Relaxed surfaces of YNiGa3 (Pnma)

Miller indices refer to the conventional cell with roughly a = 8.1 Å, b = 4.0 Å, c = 10.5 Å. A slab's termination, or an adsorbate's site, needn't be the most stable one. Unless it was free, the lattice is the bulk crystal's, which may come from another functional.

A (212) slab with C added as an adsorbate (1 C, 48 Ga, 16 Ni and 16 Y atoms), relaxed in r2SCAN with the first 40 atoms held:
81
Lattice="11.4488 0 0 -5.6939 11.8819 0 0 0 24.5714" pbc="T T F"
Ga 5.348 4.15 6.506
Ga 1.444 1.527 6.895
Ga 4.546 1.547 6.945
Ni 3.11 3.311 6.865
Y 8.192 5.008 6.93
Ni 2.794 9.566 6.908
Ga -1.32 7.314 7.02
Ga 0.426 9.777 7.148
Y 5.379 11.095 7.104
Ga 8.263 0.02 7.239
Ga 1.651 7.487 7.246
Ga 9.985 2.279 7.358
Ga 7.331 8.041 7.366
Ga 4.523 8.118 7.444
Ga 7.209 2.274 7.579
Y 0.45 4.709 7.63
Y -2.432 10.572 7.614
Ga 3.338 5.513 7.692
Ni 5.745 6.18 7.837
Ni 5.927 0.09 8.082
Ga 2.43 2.779 9.034
Ni -0.137 8.12 8.982
Ni 0.093 2.072 9.243
Ga 1.402 0.14 9.487
Y 5.304 3.618 9.5
Y 2.548 9.728 9.534
Ga 9.951 0.27 9.576
Ga 7.3 6.033 9.582
Ga -1.314 6.084 9.652
Ga -2.457 8.42 9.666
Ga 4.289 0.828 9.878
Ga 7.183 0.926 9.922
Ga 4.358 6.713 9.865
Ga -0.321 10.363 9.898
Ga 1.535 6.807 9.99
Y 6.184 9.112 10.068
Y 8.996 3.389 10.163
Ni 2.773 4.842 10.326
Ga 0.424 4.075 10.509
Ni -2.683 10.674 10.606
Ni -2.917 6.731 11.476
Ga -0.361 1.439 11.563
Ni 8.717 0.648 11.737
Y 2.527 2.144 11.889
Y -0.408 8.261 12.137
Ga 4.266 10.59 12.055
Ga 4.345 4.606 12.162
Ga 7.256 4.699 12.184
Ga 6.173 7.048 12.199
Ga 1.435 10.625 12.246
Ga -3.225 8.997 12.328
Ga -4.31 11.339 12.422
Ga 1.598 5.23 12.505
Ga -1.461 11.418 12.469
Y 6.205 1.946 12.582
Ga -1.389 5.289 12.553
Y 3.288 7.671 12.568
Ni -0.017 3.444 12.837
Ga 9.09 2.672 13.032
Ni 5.937 9.31 13.053
Ni 5.673 5.419 13.967
Ni 0.103 11.259 14.232
Ga 2.471 11.879 14.339
Y 11.059 0.761 14.444
Y -2.95 6.994 14.498
Ga 4.354 3.299 14.568
C -0.728 7.961 14.632
Ga 1.559 3.144 14.673
Ga -1.679 9.694 14.736
Ga 1.061 9.117 14.821
Ga 4.174 9.908 14.835
Ga 3.428 5.583 14.911
Ga 5.471 7.633 14.885
Ga -4.328 10.106 15.05
Y 3.286 0.611 15.128
Ga 7.142 4.044 15.072
Y 0.533 6.16 15.071
Ni 8.405 2.162 15.225
Ga -1.326 3.857 15.162
Ni 3.048 7.877 15.186
Ga 6.165 1.395 15.567

A (212) slab with C added as an adsorbate (1 C, 48 Ga, 16 Ni and 16 Y atoms), relaxed in r2SCAN with the first 40 atoms held:
81
Lattice="11.4488 0 0 -5.6939 11.8819 0 0 0 24.5714" pbc="T T F"
Ga 5.348 4.15 6.506
Ga 1.444 1.527 6.895
Ga 4.546 1.547 6.945
Ni 3.11 3.311 6.865
Y 8.192 5.008 6.93
Ni 2.794 9.566 6.908
Ga -1.32 7.314 7.02
Ga 0.426 9.777 7.148
Y 5.379 11.095 7.104
Ga 8.263 0.02 7.239
Ga 1.651 7.487 7.246
Ga 9.985 2.279 7.358
Ga 7.331 8.041 7.366
Ga 4.523 8.118 7.444
Ga 7.209 2.274 7.579
Y 0.45 4.709 7.63
Y -2.432 10.572 7.614
Ga 3.338 5.513 7.692
Ni 5.745 6.18 7.837
Ni 5.927 0.09 8.082
Ga 2.43 2.779 9.034
Ni -0.137 8.12 8.982
Ni 0.093 2.072 9.243
Ga 1.402 0.14 9.487
Y 5.304 3.618 9.5
Y 2.548 9.728 9.534
Ga 9.951 0.27 9.576
Ga 7.3 6.033 9.582
Ga -1.314 6.084 9.652
Ga -2.457 8.42 9.666
Ga 4.289 0.828 9.878
Ga 7.183 0.926 9.922
Ga 4.358 6.713 9.865
Ga -0.321 10.363 9.898
Ga 1.535 6.807 9.99
Y 6.184 9.112 10.068
Y 8.996 3.389 10.163
Ni 2.773 4.842 10.326
Ga 0.424 4.075 10.509
Ni -2.683 10.674 10.606
Ni -2.949 6.739 11.459
Ga -0.351 1.413 11.561
Ni 8.736 0.605 11.714
Y 2.516 2.126 11.904
Y -0.386 8.228 11.99
Ga 7.21 4.7 12.149
Ga 4.292 10.537 12.075
Ga 4.317 4.576 12.19
Ga 6.11 7.024 12.175
Ga 1.426 10.639 12.19
Ga -3.171 9.011 12.353
Ga -4.334 11.296 12.396
Ga 1.512 5.243 12.523
Y 3.216 7.663 12.505
Ga -1.488 11.401 12.488
Y 6.227 1.953 12.641
Ni -0.046 3.447 12.809
Ga -1.559 5.297 12.77
Ga 9.114 2.598 13.006
Ni 5.957 9.237 13.178
Ni 5.68 5.313 14.009
Ni 0.089 11.253 14.205
Ga 2.49 11.783 14.326
Y 11.075 0.697 14.44
Y -3.275 7.078 14.494
Ga 4.344 3.266 14.604
Ga 1.181 9.246 14.638
Ga -1.512 9.47 14.645
Ga 1.569 3.198 14.684
Ga 3.248 5.491 14.841
Ga 4.137 9.814 14.797
Ga 5.234 7.459 14.887
Ga 7.599 4.205 14.955
C -1.919 5.309 15.001
Y 0.265 6.217 15.031
Ga -4.252 10.19 15.015
Ni 2.894 7.794 15.135
Y 3.371 0.558 15.169
Ni 8.437 2.048 15.196
Ga -1.086 3.474 15.258
Ga 6.231 1.372 15.607

A (212) slab with O added as an adsorbate (48 Ga, 16 Ni, 1 O and 16 Y atoms), relaxed in r2SCAN with the first 40 atoms held:
81
Lattice="11.4488 0 0 -5.6939 11.8819 0 0 0 24.5714" pbc="T T F"
Ga 5.348 4.15 6.506
Ga 1.444 1.527 6.895
Ga 4.546 1.547 6.945
Ni 3.11 3.311 6.865
Y 8.192 5.008 6.93
Ni 2.794 9.566 6.908
Ga -1.32 7.314 7.02
Ga 0.426 9.777 7.148
Y 5.379 11.095 7.104
Ga 8.263 0.02 7.239
Ga 1.651 7.487 7.246
Ga 9.985 2.279 7.358
Ga 7.331 8.041 7.366
Ga 4.523 8.118 7.444
Ga 7.209 2.274 7.579
Y 0.45 4.709 7.63
Y -2.432 10.572 7.614
Ga 3.338 5.513 7.692
Ni 5.745 6.18 7.837
Ni 5.927 0.09 8.082
Ga 2.43 2.779 9.034
Ni -0.137 8.12 8.982
Ni 0.093 2.072 9.243
Ga 1.402 0.14 9.487
Y 5.304 3.618 9.5
Y 2.548 9.728 9.534
Ga 9.951 0.27 9.576
Ga 7.3 6.033 9.582
Ga -1.314 6.084 9.652
Ga -2.457 8.42 9.666
Ga 4.289 0.828 9.878
Ga 7.183 0.926 9.922
Ga 4.358 6.713 9.865
Ga -0.321 10.363 9.898
Ga 1.535 6.807 9.99
Y 6.184 9.112 10.068
Y 8.996 3.389 10.163
Ni 2.773 4.842 10.326
Ga 0.424 4.075 10.509
Ni -2.683 10.674 10.606
Ni -2.976 6.736 11.47
Ga -0.367 1.473 11.575
Ni 8.738 0.702 11.744
Y 2.504 2.139 11.924
Y -0.384 8.307 12.01
Ga 4.267 10.613 12.073
Ga 4.343 4.588 12.154
Ga 7.212 4.692 12.196
Ga 6.146 7.045 12.219
Ga 1.457 10.694 12.194
Ga -1.303 5.38 12.37
Ga -3.203 8.968 12.414
Ga -4.324 11.321 12.42
Ga 1.604 5.237 12.488
Y 3.273 7.677 12.547
Ga -1.507 11.385 12.499
Y 6.2 1.904 12.589
Ni -0.05 3.492 12.879
Ga 9.053 2.789 13.044
Ni 5.934 9.301 13.085
Ni 5.6 5.416 14.013
Ni 0.072 11.2 14.213
Ga 2.466 11.867 14.356
Y 11.037 0.807 14.455
Ga 4.27 3.238 14.48
Y -3.078 6.73 14.554
Ga 1.273 9.247 14.599
Ga -1.563 9.415 14.647
Ga 1.515 3.214 14.757
Ga 4.162 9.913 14.802
Ga 3.261 5.507 14.853
Ga 5.425 7.624 14.911
Y 0.384 6.258 14.954
Ga -4.32 10.101 15.055
Y 3.308 0.517 15.162
Ni 8.37 2.171 15.213
Ga 6.871 3.891 15.191
Ni 3.038 7.838 15.164
Ga -1.261 3.651 15.365
Ga 6.155 1.311 15.586
O -1.548 5.591 15.58

A (212) slab with O added as an adsorbate (48 Ga, 16 Ni, 1 O and 16 Y atoms), relaxed in r2SCAN with the first 40 atoms held:
81
Lattice="11.4488 0 0 -5.6939 11.8819 0 0 0 24.5714" pbc="T T F"
Ga 5.348 4.15 6.506
Ga 1.444 1.527 6.895
Ga 4.546 1.547 6.945
Ni 3.11 3.311 6.865
Y 8.192 5.008 6.93
Ni 2.794 9.566 6.908
Ga -1.32 7.314 7.02
Ga 0.426 9.777 7.148
Y 5.379 11.095 7.104
Ga 8.263 0.02 7.239
Ga 1.651 7.487 7.246
Ga 9.985 2.279 7.358
Ga 7.331 8.041 7.366
Ga 4.523 8.118 7.444
Ga 7.209 2.274 7.579
Y 0.45 4.709 7.63
Y -2.432 10.572 7.614
Ga 3.338 5.513 7.692
Ni 5.745 6.18 7.837
Ni 5.927 0.09 8.082
Ga 2.43 2.779 9.034
Ni -0.137 8.12 8.982
Ni 0.093 2.072 9.243
Ga 1.402 0.14 9.487
Y 5.304 3.618 9.5
Y 2.548 9.728 9.534
Ga 9.951 0.27 9.576
Ga 7.3 6.033 9.582
Ga -1.314 6.084 9.652
Ga -2.457 8.42 9.666
Ga 4.289 0.828 9.878
Ga 7.183 0.926 9.922
Ga 4.358 6.713 9.865
Ga -0.321 10.363 9.898
Ga 1.535 6.807 9.99
Y 6.184 9.112 10.068
Y 8.996 3.389 10.163
Ni 2.773 4.842 10.326
Ga 0.424 4.075 10.509
Ni -2.683 10.674 10.606
Ni -2.925 6.729 11.484
Ga -0.366 1.422 11.556
Ni 8.726 0.664 11.737
Y 2.51 2.138 11.9
Y -0.365 8.301 12.006
Ga 4.256 10.574 12.057
Ga 4.33 4.593 12.151
Ga 7.225 4.687 12.186
Ga 6.145 7.03 12.182
Ga 1.433 10.697 12.169
Ga -3.181 8.984 12.414
Ga -4.309 11.311 12.417
Ga -1.442 11.421 12.423
Ga 1.546 5.236 12.521
Y 3.268 7.651 12.526
Y 6.203 1.912 12.59
Ga -1.357 5.323 12.563
Ni -0.024 3.421 12.816
Ga 9.081 2.701 13.027
Ni 5.93 9.28 13.06
Ni 5.589 5.402 13.987
Ni 0.059 11.166 14.228
Ga 8.182 0 14.326
Y 11.067 0.759 14.429
Ga 4.308 3.24 14.505
Y -3.134 6.865 14.499
Ga 1.417 9.336 14.586
Ga 1.528 3.171 14.708
Ga 4.169 9.889 14.8
Ga 3.254 5.474 14.86
Ga 5.399 7.6 14.901
Ga -1.581 9.547 14.881
Y 3.289 0.527 15.104
Ga -1.282 3.819 15.147
Ga 7.014 3.976 15.099
Y 0.363 6.289 15.064
Ni 3.014 7.791 15.147
Ga -4.372 10.082 15.059
Ni 8.391 2.168 15.206
O -1.271 7.663 15.249
Ga 6.154 1.34 15.568

A (212) slab (48 Ga, 16 Ni and 16 Y atoms), relaxed in r2SCAN with the first 40 atoms held:
80
Lattice="11.4488 0 0 -5.6939 11.8819 0 0 0 24.5714" pbc="T T F"
Ga 5.348 4.15 6.506
Ga 1.444 1.527 6.895
Ga 4.546 1.547 6.945
Ni 3.11 3.311 6.865
Y 8.192 5.008 6.93
Ni 2.794 9.566 6.908
Ga -1.32 7.314 7.02
Ga 0.426 9.777 7.148
Y 5.379 11.095 7.104
Ga 8.263 0.02 7.239
Ga 1.651 7.487 7.246
Ga 9.985 2.279 7.358
Ga 7.331 8.041 7.366
Ga 4.523 8.118 7.444
Ga 7.209 2.274 7.579
Y 0.45 4.709 7.63
Y -2.432 10.572 7.614
Ga 3.338 5.513 7.692
Ni 5.745 6.18 7.837
Ni 5.927 0.09 8.082
Ga 2.43 2.779 9.034
Ni -0.137 8.12 8.982
Ni 0.093 2.072 9.243
Ga 1.402 0.14 9.487
Y 5.304 3.618 9.5
Y 2.548 9.728 9.534
Ga 9.951 0.27 9.576
Ga 7.3 6.033 9.582
Ga -1.314 6.084 9.652
Ga -2.457 8.42 9.666
Ga 4.289 0.828 9.878
Ga 7.183 0.926 9.922
Ga 4.358 6.713 9.865
Ga -0.321 10.363 9.898
Ga 1.535 6.807 9.99
Y 6.184 9.112 10.068
Y 8.996 3.389 10.163
Ni 2.773 4.842 10.326
Ga 0.424 4.075 10.509
Ni -2.683 10.674 10.606
Ni -2.954 6.722 11.469
Ga -0.366 1.441 11.563
Ni 8.733 0.673 11.745
Y 2.508 2.124 11.91
Y -0.372 8.28 12.001
Ga 4.279 10.586 12.072
Ga 4.321 4.589 12.154
Ga 7.212 4.683 12.19
Ga 6.132 7.036 12.175
Ga 1.461 10.676 12.209
Ga -3.181 8.979 12.404
Ga -4.323 11.312 12.42
Ga 1.558 5.245 12.497
Y 3.264 7.669 12.544
Ga -1.491 11.36 12.495
Y 6.194 1.892 12.574
Ga -1.353 5.369 12.586
Ni -0.04 3.445 12.826
Ga 9.069 2.733 13.04
Ni 5.951 9.279 13.092
Ni 5.581 5.431 13.99
Ni 0.07 11.214 14.233
Ga 8.169 0.01 14.363
Y 11.059 0.804 14.439
Ga 4.295 3.24 14.491
Y -3.206 6.824 14.457
Ga 1.29 9.276 14.626
Ga 1.516 3.231 14.715
Ga -1.51 9.348 14.712
Ga 3.246 5.494 14.842
Ga 4.154 9.913 14.804
Ga 5.392 7.626 14.924
Y 0.434 6.299 14.97
Ga 6.953 3.961 15.12
Ga -4.309 10.073 15.059
Y 3.318 0.503 15.15
Ni 8.399 2.204 15.212
Ga -1.375 3.977 15.181
Ni 3.023 7.832 15.166
Ga 6.158 1.363 15.573
